Relaxed surfaces of Cs3Sc7Lu2Te12 (C2/m)

Miller indices refer to the conventional cell with roughly a = 7.4 Å, b = 12.9 Å, c = 15.6 Å, beta = 99.1°. A slab's termination, or an adsorbate's site, needn't be the most stable one. Unless it was free, the lattice is the bulk crystal's, which may come from another functional.

A (001) slab with Cs2Lu2Sc7Te12 beyond the crystal's formula (5 Cs, 4 Lu, 14 Sc and 24 Te atoms), relaxed in r2SCAN+rVV10:
47
Lattice="7.4253 0 0 -3.7116 6.431 0 0 0 47.3956" pbc="T T F"
Cs 0.031 4.232 8.436
Te 6.093 2.111 10.969
Te 2.548 4.351 10.969
Te -1.224 6.406 10.972
Lu 1.226 2.161 12.465
Sc -2.46 4.287 12.549
Sc 1.229 6.417 12.549
Te 3.719 2.145 14.292
Te -0.007 4.297 14.299
Te 3.707 6.425 14.292
Sc 4.949 0.003 15.944
Sc 1.236 2.143 15.941
Sc 4.946 4.288 15.944
Te 6.175 2.146 17.588
Te 2.478 4.298 17.588
Te -1.233 6.422 17.588
Sc 4.945 0.002 19.289
Sc 4.949 4.285 19.289
Lu 1.238 2.147 19.368
Te 3.769 2.145 20.909
Te -0.03 4.339 20.907
Te 3.682 6.382 20.895
Cs 2.446 0.021 23.697
Cs -1.205 2.128 23.698
Cs 2.477 4.29 23.698
Te 4.897 0.004 26.487
Te 1.272 2.198 26.501
Te -2.44 4.241 26.489
Lu 0.003 0.002 28.028
Sc 3.722 2.147 28.106
Sc 0.005 4.295 28.106
Te 2.491 0.003 29.807
Te -1.237 2.158 29.807
Te 2.477 4.282 29.808
Sc 0.005 0.006 31.454
Sc 3.718 2.146 31.452
Sc 0.008 4.292 31.452
Te 4.947 0.004 33.104
Te 1.248 2.155 33.104
Te -2.464 4.283 33.097
Sc 3.726 2.163 34.846
Sc -0.01 4.293 34.847
Lu -3.697 6.419 34.93
Te 2.573 0.038 36.426
Te -1.247 2.174 36.424
Te 2.406 4.229 36.426
Cs -2.501 4.348 38.96

A (001) slab (6 Cs, 4 Lu, 14 Sc and 24 Te atoms), relaxed in r2SCAN+rVV10:
48
Lattice="7.4253 0 0 -0.002 12.8621 0 0 0 31.8878" pbc="T T F"
Cs 7.304 4.285 8.386
Cs 0.022 8.595 8.386
Cs 0.007 12.842 8.385
Te 2.438 4.286 10.942
Te 2.546 0.058 10.95
Te 6.189 2.087 11.001
Te 6.19 6.486 10.999
Te 2.547 8.514 10.954
Te 6.097 10.717 10.981
Sc 1.262 2.144 12.547
Lu 4.924 4.287 12.509
Sc 1.261 6.428 12.548
Lu 1.26 10.717 12.467
Sc 4.936 8.58 12.59
Sc 4.933 12.854 12.588
Te 0.001 0.006 14.286
Te 3.704 2.132 14.304
Te 0.014 4.286 14.285
Te 3.704 6.44 14.305
Te 0 8.566 14.286
Te 3.718 10.717 14.305
Sc 1.238 2.144 15.944
Sc 4.95 4.286 15.944
Sc 1.237 6.428 15.944
Sc 4.95 8.574 15.944
Sc 1.237 10.717 15.944
Sc 4.949 12.86 15.944
Te 2.475 0.006 17.601
Te 6.196 2.132 17.583
Te 2.461 4.286 17.602
Te 6.196 6.44 17.584
Te 2.474 8.566 17.602
Te 6.18 10.717 17.583
Sc 1.214 2.144 19.34
Sc 1.214 6.428 19.341
Sc 4.965 8.58 19.299
Sc 4.962 12.855 19.298
Lu 4.977 4.285 19.379
Lu 1.213 10.717 19.421
Te 7.354 0.058 20.934
Te 3.711 2.086 20.889
Te 0.037 4.286 20.945
Te 3.711 6.485 20.887
Te 7.355 8.514 20.938
Te 3.802 10.717 20.907
Cs 2.596 4.287 23.501
Cs 2.466 8.592 23.503
Cs 2.451 12.839 23.502

A (001) slab with Cs2Lu4Sc14Te24 beyond the crystal's formula (8 Cs, 8 Lu, 28 Sc and 48 Te atoms), relaxed in r2SCAN+rVV10:
92
Lattice="7.4253 0 0 -0.002 12.8621 0 0 0 47.3956" pbc="T T F"
Cs 7.366 4.284 8.326
Te 2.512 0.073 10.944
Te 2.51 8.498 10.944
Te 6.095 10.716 10.943
Te 6.223 2.056 10.981
Te 2.443 4.285 10.978
Te 6.222 6.515 10.981
Lu 1.226 10.716 12.372
Sc 1.259 2.116 12.504
Lu 4.977 4.285 12.453
Sc 1.259 6.454 12.503
Sc 4.926 8.608 12.478
Sc 4.926 12.823 12.479
Te 3.718 2.128 14.295
Te 0.028 4.285 14.294
Te 3.717 6.441 14.295
Te 7.416 8.572 14.286
Te 3.704 10.716 14.291
Te 7.416 12.86 14.286
Sc 4.96 4.285 15.946
Sc 1.228 10.716 15.945
Sc 1.242 2.132 15.95
Sc 1.241 6.438 15.95
Sc 4.95 8.58 15.954
Sc 4.949 12.851 15.954
Te 2.482 0.003 17.594
Te 6.196 2.128 17.591
Te 2.467 4.285 17.588
Te 6.195 6.441 17.591
Te 2.481 8.567 17.593
Te 6.176 10.716 17.597
Sc 1.242 2.144 19.284
Sc 1.236 6.429 19.284
Sc 4.951 8.575 19.288
Sc 4.945 12.86 19.288
Lu 4.954 4.282 19.366
Lu 1.238 10.713 19.374
Te 7.397 0.051 20.896
Te 3.685 2.093 20.908
Te 0.06 4.285 20.906
Te 3.684 6.477 20.895
Te 7.396 8.52 20.91
Te 3.771 10.716 20.911
Cs 6.189 2.141 23.698
Cs 2.506 4.302 23.698
Cs 6.155 6.409 23.697
Cs 2.475 8.572 23.698
Cs 6.221 10.735 23.699
Cs 2.445 12.842 23.697
Te 1.268 2.189 26.488
Te 4.98 4.231 26.499
Te 1.179 6.428 26.485
Te 4.98 8.624 26.486
Te 1.267 10.667 26.501
Te 4.89 12.859 26.489
Lu 7.424 0 28.03
Lu 3.713 6.431 28.021
Sc 3.71 2.138 28.111
Sc 0.006 4.284 28.107
Sc 0 8.569 28.107
Sc 3.715 10.715 28.111
Te 6.182 2.153 29.805
Te 2.471 4.279 29.802
Te 6.199 6.428 29.798
Te 2.47 8.577 29.802
Te 6.181 10.703 29.804
Te 2.484 12.859 29.808
Sc 3.71 2.15 31.445
Sc 0.002 4.293 31.441
Sc 0 8.564 31.442
Sc 3.71 10.706 31.445
Sc 7.416 12.859 31.449
Sc 3.722 6.428 31.45
Te 1.235 2.153 33.1
Te 4.96 4.284 33.11
Te 1.247 6.428 33.104
Te 4.96 8.572 33.11
Te 1.234 10.703 33.1
Te 4.923 12.859 33.101
Sc 3.694 2.166 34.892
Sc 0.025 4.321 34.917
Sc 0.025 8.536 34.917
Sc 3.692 10.69 34.892
Lu 7.399 12.859 34.942
Lu 3.725 6.428 35.024
Te 6.155 2.226 36.414
Te 6.154 10.629 36.415
Te 2.508 12.859 36.418
Te 2.441 4.209 36.452
Te 6.281 6.428 36.453
Te 2.44 8.646 36.452
Cs 5.01 12.86 39.069

A (001) slab (6 Cs, 4 Lu, 14 Sc and 24 Te atoms), relaxed in r2SCAN+rVV10:
48
Lattice="7.4253 0 0 -0.002 12.8621 0 0 0 31.8878" pbc="T T F"
Cs 0.078 0.187 8.33
Cs 4.848 4.417 8.32
Cs 3.717 10.392 8.337
Te 2.562 0.051 10.937
Te 6.195 2.14 10.999
Te 2.371 4.277 10.972
Te 6.217 6.513 10.972
Te 2.485 8.449 11
Te 6.168 10.711 10.954
Lu 4.917 4.334 12.521
Lu 1.271 10.705 12.478
Sc 1.253 2.138 12.563
Sc 1.208 6.399 12.57
Sc 4.945 8.566 12.56
Sc 4.97 12.858 12.566
Te 0.013 -0.001 14.28
Te 3.716 2.126 14.29
Te 0.005 4.278 14.303
Te 3.689 6.454 14.317
Te 7.411 8.572 14.298
Te 3.732 10.718 14.292
Sc 1.256 2.138 15.932
Sc 4.95 4.286 15.944
Sc 1.237 10.717 15.944
Sc 4.96 12.856 15.933
Sc 1.22 6.434 15.956
Sc 4.939 8.578 15.955
Te 2.489 0 17.589
Te 6.212 2.118 17.571
Te 2.471 4.294 17.585
Te 6.185 6.446 17.597
Te 2.462 8.573 17.608
Te 6.167 10.716 17.596
Sc 4.956 0.006 19.328
Sc 1.267 2.173 19.318
Sc 1.222 6.434 19.325
Sc 4.928 8.576 19.322
Lu 4.984 4.238 19.367
Lu 1.202 10.729 19.41
Te 7.416 0.123 20.888
Te 3.684 2.059 20.916
Te 0.105 4.295 20.916
Te 3.705 6.432 20.889
Te 3.731 10.723 20.934
Te 7.339 8.521 20.951
Cs 5.053 4.155 23.568
Cs 2.397 8.385 23.558
Cs 6.181 11.042 23.551

A (001) slab with Cs beyond the crystal's formula (4 Cs, 2 Lu, 7 Sc and 12 Te atoms), relaxed in r2SCAN+rVV10:
25
Lattice="7.4253 0 0 -3.7116 6.431 0 0 0 31.8878" pbc="T T F"
Cs 0 0.034 8.347
Cs 3.676 2.161 8.348
Te 6.146 2.175 10.975
Te 2.469 4.34 10.977
Te -1.187 6.345 10.957
Lu 1.25 2.123 12.505
Sc 4.952 0.015 12.579
Sc 4.938 4.293 12.579
Te 3.725 2.146 14.299
Te -0.003 4.295 14.292
Te 3.707 6.422 14.299
Sc 1.239 2.145 15.944
Sc -2.469 4.291 15.944
Sc 1.235 6.43 15.944
Te 6.177 2.144 17.589
Te 2.484 4.299 17.589
Te -1.232 6.426 17.596
Sc 4.95 4.275 19.308
Sc 1.253 6.428 19.308
Lu 1.228 2.167 19.383
Te 3.757 2.115 20.913
Te -0.047 4.376 20.931
Te 3.722 6.381 20.911
Cs -1.198 2.129 23.54
Cs 2.477 4.256 23.541
